Relaxed crystal structures

Tm3Au3Bi4 (I-43d), relaxed in r2SCAN:
{"group": "I-43d", "cell": {"a": 10.024}, "sites": [["Tm", "12a", 0.375, 0, 0.25], ["Au", "12b", 0.875, 0, 0.25], ["Bi", "16c", 0.0916, 0.0916, 0.0916]]}

Tm3Cu3Bi4 (I-43d), relaxed in r2SCAN:
{"group": "I-43d", "cell": {"a": 9.694}, "sites": [["Tm", "12a", 0.375, 0, 0.25], ["Cu", "12b", 0.875, 0, 0.25], ["Bi", "16c", 0.0809, 0.0809, 0.0809]]}

Tm3Cu3Sb4 (I-43d), relaxed in r2SCAN:
{"group": "I-43d", "cell": {"a": 9.474}, "sites": [["Tm", "12a", 0.375, 0, 0.25], ["Cu", "12b", 0.875, 0, 0.25], ["Sb", "16c", 0.0785, 0.0785, 0.0785]]}

Tm3Ag3Sb4 (I-43d), relaxed in r2SCAN:
{"group": "I-43d", "cell": {"a": 9.84}, "sites": [["Tm", "12a", 0.375, 0, 0.25], ["Ag", "12b", 0.875, 0, 0.25], ["Sb", "16c", 0.0855, 0.0855, 0.0855]]}
